Relaxed point defects in KPCu2O4 (I4/mcm)

Each is one defect in a periodic cell, named by the atoms that it adds and removes. Nearby atoms may have rearranged, and its site needn't be the most stable one. Unless it was free, the lattice is the bulk crystal's, which may come from another functional.

O in place of one P atom (Cu16K8O33P7, charge -2, atomic moments summing to 1 μB), relaxed in r2SCAN:
64
Lattice="-6.8655 -6.8655 0 6.8655 -6.8655 0 0 0 10.8292" pbc="T T T"
Cu 3.368 -8.2 0.023
Cu -4.033 -6.014 0.004
Cu 0.72 -2.587 0.044
Cu -0.858 -10.612 0.115
Cu 2.57 -5.84 0.053
O 1.933 -8.8 0.992
O 4.536 -7.55 1.718
O -0.715 -11.219 1.782
O -2.335 -7.871 1.76
O -4.06 -6.061 1.838
O -1.037 -4.332 1.815
O 2.708 -5.836 1.904
O 0.743 -2.517 1.861
K 0.252 -7.164 2.573
O 0.159 -10.589 2.731
K -3.299 -10.313 2.688
K 3.206 -10.314 2.689
P -3.182 -6.989 2.731
P 3.665 -6.781 2.695
P -0.155 -3.443 2.713
K -6.604 -6.635 2.887
O -0.624 -9.612 3.465
O -4.13 -7.928 3.542
O 2.789 -7.713 3.586
O 0.756 -4.345 3.575
O -1.068 -2.574 3.601
O -2.291 -6.232 3.697
O 4.524 -5.904 3.658
O -4.861 -4.948 4.433
Cu -0.868 -9.966 5.199
Cu -4.266 -7.871 5.394
Cu 2.813 -7.746 5.419
Cu -3.438 -5.512 5.423
Cu 0.731 -4.229 5.39
Cu -1.166 -2.492 5.42
Cu 4.531 -5.89 5.505
Cu 1.111 -11.52 5.899
O -1.348 -9.711 6.944
O -2.548 -6.042 7.058
O 0.677 -4.232 7.216
O -4.347 -7.793 7.257
O 2.658 -7.718 7.267
O -1.126 -2.468 7.271
O 4.441 -5.951 7.363
O 0.434 -11.384 7.598
K -0.016 -6.745 7.758
P -3.366 -6.888 8.046
K 3.185 -10.286 8.129
P -0.464 -10.24 8.083
P -0.239 -3.391 8.128
K 3.134 -3.418 8.092
P 3.484 -6.814 8.219
K -0.024 -0.028 8.489
O 0.444 -9.12 8.601
O -2.412 -7.759 8.891
O -4.204 -5.986 8.991
O 2.509 -5.899 9.01
O -1.121 -4.326 8.976
O 0.666 -2.546 9.046
O -1.381 -10.755 9.199
O 4.293 -7.651 9.225
Cu 1.069 -9.037 10.329
Cu -2.304 -7.874 10.741
Cu -1.134 -4.357 10.825

Cu in place of one O atom (Cu17K8O31P8, charge +1), loosely relaxed in r2SCAN:
64
Lattice="-6.8655 -6.8655 0 6.8655 -6.8655 0 0 0 10.8292" pbc="T T T"
Cu -2.595 -7.833 0.013
Cu -4.449 -6.086 0.015
Cu 4.149 -7.99 0.058
Cu 2.242 -6.339 0.074
Cu -0.8 -4.238 0.063
O -0.697 -10.996 1.724
Cu 1.698 -8.514 1.804
O -2.496 -7.715 1.842
O -4.307 -5.964 1.845
O 1.05 -2.335 1.754
O 4.431 -7.69 1.853
O 2.559 -5.972 1.861
O -0.704 -4.15 1.897
P 0.226 -10.039 2.539
K -3.255 -10.249 2.671
P -3.442 -6.884 2.729
P 3.501 -6.834 2.729
P 0.214 -3.2 2.707
K 0.066 -13.531 2.75
K -3.087 -3.546 2.886
K -0.103 -6.488 3.001
O 1.152 -10.901 3.439
O -0.658 -9.141 3.443
O 2.554 -7.844 3.487
O -4.329 -7.805 3.584
O 1.14 -4.065 3.592
O -0.676 -2.306 3.596
O -2.588 -6.003 3.679
O 4.303 -5.976 3.696
Cu 1.067 -10.975 5.293
Cu -0.767 -9.259 5.287
Cu 2.403 -8.002 5.344
Cu -4.427 -7.926 5.408
Cu 1.031 -4.187 5.421
Cu -0.81 -2.445 5.418
Cu -2.669 -6.094 5.509
Cu 4.163 -6.114 5.53
O 0.858 -11.195 7.114
O -0.964 -9.453 7.11
O 2.37 -7.995 7.173
O -4.457 -7.929 7.227
O 0.83 -4.378 7.235
O -0.985 -2.616 7.231
O -2.689 -6.11 7.328
O 4.095 -6.175 7.358
P -0.057 -10.326 8.01
K -0.199 -6.913 8.085
K 6.704 -6.914 8.068
K 3.363 -3.601 8.136
P -0.054 -3.469 8.123
P 3.189 -7.137 8.16
P -3.601 -7.047 8.151
K -3.502 -3.642 8.163
O -0.941 -11.247 8.897
O 0.79 -9.439 8.943
O -2.704 -7.95 9.025
O -4.531 -6.175 9.023
O 0.846 -2.537 8.955
O 4.065 -8.042 9.058
O 2.241 -6.315 9.065
O -0.91 -4.349 9.062
Cu -0.834 -11.143 10.734
Cu 0.785 -9.346 10.802
Cu 0.968 -2.384 10.761

Cu in place of one O atom (Cu17K8O31P8, charge -1), loosely relaxed in r2SCAN:
64
Lattice="-6.8655 -6.8655 0 6.8655 -6.8655 0 0 0 10.8292" pbc="T T T"
Cu -2.496 -7.74 -0.001
Cu 0.944 -2.486 0.012
Cu -0.568 -10.871 0.103
Cu 3.586 -8.369 0.083
Cu 1.916 -6.733 0.091
Cu -0.87 -4.302 0.096
Cu 1.448 -8.829 1.373
O -2.505 -7.721 1.834
O 4.407 -7.675 1.788
O -4.305 -5.943 1.831
O 2.63 -5.871 1.782
O 1.024 -2.392 1.826
O -0.682 -10.974 1.915
O -0.759 -4.18 1.932
K -0.004 -13.538 2.668
K -3.245 -10.29 2.668
P -3.422 -6.848 2.711
P 3.492 -6.795 2.655
P 0.258 -10.033 2.762
P 0.164 -3.258 2.761
K 0.009 -6.624 2.912
K -3.207 -3.407 2.908
O 2.547 -7.727 3.496
O -4.306 -7.739 3.6
O -2.529 -5.944 3.595
O 1.079 -4.129 3.647
O 1.117 -10.994 3.663
O -0.701 -9.176 3.668
O 4.343 -5.952 3.65
O -0.706 -2.347 3.653
Cu 2.547 -7.737 5.341
Cu 0.757 -11.384 5.381
Cu -1.079 -9.533 5.39
Cu -4.383 -7.82 5.427
Cu -2.591 -6.018 5.413
Cu 4.336 -5.961 5.509
Cu 1 -4.23 5.472
Cu -0.795 -2.43 5.479
O 0.409 -11.704 7.127
O -1.387 -9.879 7.138
O 2.512 -7.768 7.174
O -2.592 -6.024 7.232
O -4.383 -7.826 7.264
O 0.83 -4.39 7.285
O -0.952 -2.603 7.291
O 4.296 -6.006 7.355
P -0.268 -10.579 7.94
K -0.059 -6.926 7.956
K -3.487 -3.49 7.953
P -3.484 -6.92 8.124
P 3.359 -6.932 8.182
P -0.057 -3.495 8.174
O 0.784 -9.544 8.305
K 6.708 -6.999 8.458
K 3.307 -3.586 8.454
O -2.56 -7.791 9.001
O -4.363 -6.001 8.997
O 0.85 -2.59 9.031
O 4.206 -7.873 9.055
O 2.437 -6.077 9.066
O -0.939 -4.377 9.082
O -0.908 -11.219 9.181
Cu 1.374 -8.911 9.962
Cu -4.323 -5.948 10.825

Cu in place of one P atom (Cu17K8O32P7, charge -4), loosely relaxed in r2SCAN:
64
Lattice="-6.8655 -6.8655 0 6.8655 -6.8655 0 0 0 10.8292" pbc="T T T"
Cu -0.908 -4.342 0.004
Cu 0.9 -2.533 0.005
Cu 4.325 -7.758 0.084
Cu 2.532 -5.966 0.083
O 1.15 -9.053 1.614
O -1.13 -11.501 1.667
O -2.533 -7.742 1.734
O -4.345 -6.007 1.732
O -0.893 -4.321 1.828
O 0.889 -2.528 1.828
O 4.325 -7.766 1.919
O 2.555 -5.943 1.919
P -3.433 -6.868 2.628
K 0.008 -13.577 2.737
K -3.21 -10.292 2.718
Cu 0.002 -10.283 2.704
K 3.221 -10.287 2.665
K 0.004 -6.99 2.695
P 0.001 -3.426 2.708
P 3.433 -6.862 2.785
O -4.309 -7.785 3.497
O -2.557 -5.943 3.489
O 0.899 -4.317 3.587
O -0.895 -2.536 3.589
O 2.537 -7.742 3.678
O 4.333 -5.99 3.683
O 1.173 -11.473 3.751
O -1.137 -9.046 3.766
Cu -4.296 -7.794 5.329
Cu -2.564 -5.94 5.327
Cu 0.912 -4.34 5.413
Cu -0.918 -2.543 5.412
Cu 1.024 -11.329 5.453
Cu -1.018 -9.247 5.464
Cu 2.512 -7.778 5.491
Cu 4.337 -5.967 5.49
O -4.321 -7.78 7.179
O -2.54 -5.956 7.173
O 0.88 -11.238 7.278
O -0.943 -9.432 7.286
O 2.536 -7.756 7.325
O 4.324 -5.974 7.324
O 0.893 -4.343 7.252
O -0.908 -2.55 7.251
P -3.428 -6.866 8.038
K -0.002 -13.697 8.125
P -0.018 -10.325 8.114
K 3.365 -10.303 8.112
K -0.002 -6.937 8.101
P -0.006 -3.446 8.123
K -3.39 -10.302 8.151
P 3.431 -6.867 8.204
O 0.901 -9.408 8.922
O -2.521 -7.743 8.919
O -4.326 -5.979 8.918
O -0.913 -11.223 8.969
O -0.899 -4.349 8.995
O 0.891 -2.546 8.993
O 4.329 -7.773 9.065
O 2.527 -5.968 9.066
Cu 1.012 -9.238 10.746
Cu -1.008 -11.35 10.794
Cu -2.498 -7.764 10.754
Cu -4.345 -5.969 10.752

Cu in place of one P atom (Cu17K8O32P7, charge -2, atomic moments summing to 1.9 μB), relaxed in r2SCAN:
64
Lattice="-6.8655 -6.8655 0 6.8655 -6.8655 0 0 0 10.8292" pbc="T T T"
Cu 4.356 -7.739 0.025
Cu 2.522 -5.981 0.025
Cu -0.899 -4.33 0.003
Cu 0.895 -2.528 0.005
O -1.109 -11.39 1.65
O 1.107 -9.205 1.642
O -2.564 -7.771 1.786
O -4.302 -5.953 1.787
O -0.887 -4.329 1.827
O 0.901 -2.539 1.828
O 4.356 -7.735 1.855
O 2.525 -5.98 1.854
K 0.006 -13.588 2.719
K -3.302 -10.291 2.719
Cu 0.004 -10.306 2.704
K 3.322 -10.29 2.696
K 0.006 -7 2.69
P -3.432 -6.861 2.678
P 3.439 -6.859 2.728
P 0.007 -3.434 2.71
O 2.566 -7.767 3.615
O -4.347 -7.736 3.555
O -2.514 -5.986 3.55
O 4.306 -5.954 3.625
O 0.903 -4.326 3.593
O -0.887 -2.539 3.592
O 1.134 -11.372 3.767
O -1.081 -9.187 3.757
Cu 2.531 -7.783 5.43
Cu -4.36 -7.735 5.383
Cu -2.519 -5.984 5.379
Cu 4.313 -5.943 5.438
Cu 0.9 -4.331 5.417
Cu -0.895 -2.529 5.417
Cu 0.975 -11.241 5.471
Cu -0.937 -9.352 5.46
O -4.346 -7.751 7.218
O -2.531 -5.978 7.214
O 0.889 -4.341 7.248
O -0.903 -2.546 7.249
O 0.888 -11.231 7.286
O -0.921 -9.412 7.277
O 2.539 -7.768 7.263
O 4.31 -5.966 7.267
K -0.006 -13.709 8.128
K -3.412 -10.299 8.12
P -0.015 -10.316 8.118
K 3.393 -10.3 8.116
P -3.436 -6.864 8.09
K -0.007 -6.919 8.119
P 3.425 -6.868 8.147
P -0.006 -3.443 8.125
O 0.895 -9.406 8.95
O -0.921 -11.219 8.959
O -2.552 -7.768 8.97
O 4.331 -7.758 9.02
O -4.318 -5.962 8.974
O 2.519 -5.98 9.02
O -0.903 -4.339 9.001
O 0.891 -2.544 9
Cu -0.973 -11.251 10.774
Cu 0.944 -9.36 10.767
Cu -2.547 -7.788 10.801
Cu -4.318 -5.939 10.803

Cu in place of one P atom (Cu17K8O32P7, charge -3, atomic moments summing to 1 μB), loosely relaxed in r2SCAN:
64
Lattice="-6.8655 -6.8655 0 6.8655 -6.8655 0 0 0 10.8292" pbc="T T T"
Cu -0.898 -4.332 0.004
Cu 0.902 -2.54 0.002
Cu 4.332 -7.749 0.087
Cu 2.54 -5.972 0.087
O 1.266 -9.266 1.621
O -1.263 -11.323 1.664
O -2.574 -7.772 1.728
O -4.289 -5.941 1.729
O -0.879 -4.326 1.826
O 0.9 -2.533 1.824
O 4.375 -7.714 1.919
O 2.513 -5.992 1.919
P -3.43 -6.855 2.624
K 0.007 -13.435 2.716
K -3.35 -10.284 2.723
Cu 0.008 -10.293 2.703
K 3.37 -10.284 2.688
K 0.009 -7.147 2.685
P 0.01 -3.428 2.707
P 3.441 -6.857 2.791
O -4.363 -7.714 3.496
O -2.495 -5.997 3.494
O 0.899 -4.325 3.591
O -0.88 -2.53 3.589
O 2.578 -7.773 3.68
O 4.3 -5.949 3.692
O 1.286 -11.307 3.756
O -1.241 -9.239 3.755
Cu -4.332 -7.744 5.327
Cu -2.537 -5.972 5.327
Cu 0.898 -4.333 5.413
Cu -0.899 -2.539 5.412
Cu 1.068 -11.233 5.459
Cu -1.064 -9.367 5.459
Cu 2.551 -7.811 5.495
Cu 4.309 -5.927 5.504
O -4.348 -7.757 7.171
O -2.527 -5.973 7.169
O 0.889 -4.34 7.248
O -0.904 -2.544 7.247
O 0.867 -11.25 7.275
O -0.932 -9.42 7.281
O 2.541 -7.766 7.326
O 4.315 -5.97 7.333
P -3.437 -6.864 8.034
K -0.006 -13.693 8.136
K -3.394 -10.303 8.131
P -0.022 -10.327 8.112
K 3.366 -10.303 8.106
K -0.007 -6.943 8.115
P -0.007 -3.441 8.122
P 3.427 -6.87 8.209
O 0.891 -9.41 8.929
O -2.553 -7.766 8.914
O -4.32 -5.963 8.915
O -0.913 -11.23 8.967
O -0.903 -4.337 8.998
O 0.892 -2.544 8.995
O 4.333 -7.768 9.073
O 2.518 -5.977 9.073
Cu 1.051 -9.39 10.749
Cu -2.565 -7.808 10.745
Cu -4.305 -5.906 10.745
Cu -1.072 -11.233 10.788

Cu in place of one P atom (Cu17K8O32P7, charge -1, atomic moments summing to 2.9 μB), relaxed in r2SCAN:
64
Lattice="-6.8655 -6.8655 0 6.8655 -6.8655 0 0 0 10.8292" pbc="T T T"
Cu 4.304 -7.791 0.045
Cu 2.546 -5.948 0.047
Cu -0.894 -4.334 0.002
Cu 0.91 -2.542 0.003
O -1.095 -11.413 1.708
O 1.122 -9.18 1.702
O -2.547 -7.763 1.763
O -4.306 -5.955 1.766
O -0.89 -4.322 1.827
O 0.91 -2.542 1.826
O 4.328 -7.757 1.87
O 2.549 -5.956 1.871
K 0.008 -13.668 2.7
K -3.363 -10.294 2.717
Cu 0.013 -10.294 2.708
K 3.39 -10.289 2.715
P -3.427 -6.861 2.652
K 0.003 -6.92 2.689
P 3.437 -6.859 2.75
P 0.009 -3.431 2.708
O -4.333 -7.745 3.531
O -2.521 -5.98 3.535
O 2.539 -7.745 3.635
O 4.331 -5.976 3.644
O 0.9 -4.328 3.591
O -0.879 -2.53 3.591
O 1.136 -11.396 3.714
O -1.103 -9.184 3.71
Cu 0.862 -11.241 5.422
Cu -0.845 -9.346 5.421
Cu -4.363 -7.734 5.354
Cu 2.504 -7.742 5.45
Cu -2.507 -5.995 5.36
Cu 0.894 -4.336 5.415
Cu -0.903 -2.533 5.416
Cu 4.349 -5.983 5.46
O -4.359 -7.743 7.186
O -2.53 -5.99 7.191
O 0.88 -4.347 7.246
O -0.897 -2.537 7.247
O 0.829 -11.259 7.256
O -0.852 -9.358 7.255
O 2.512 -7.751 7.28
O 4.325 -5.986 7.289
K -3.432 -10.297 8.074
P -0.008 -10.305 8.122
K 3.417 -10.308 8.071
P -3.445 -6.869 8.069
P -0.006 -3.441 8.124
K -0.007 -6.882 8.167
P 3.417 -6.871 8.165
K 6.848 -6.864 8.172
O -2.57 -7.784 8.948
O -0.957 -11.143 8.993
O 0.942 -9.465 8.988
O 4.3 -7.782 9.042
O -4.32 -5.957 8.951
O 2.532 -5.966 9.045
O -0.911 -4.329 9.001
O 0.901 -2.551 8.999
Cu -0.944 -11.154 10.826
Cu 0.95 -9.446 10.824
Cu -2.564 -7.796 10.776
Cu -4.307 -5.938 10.779
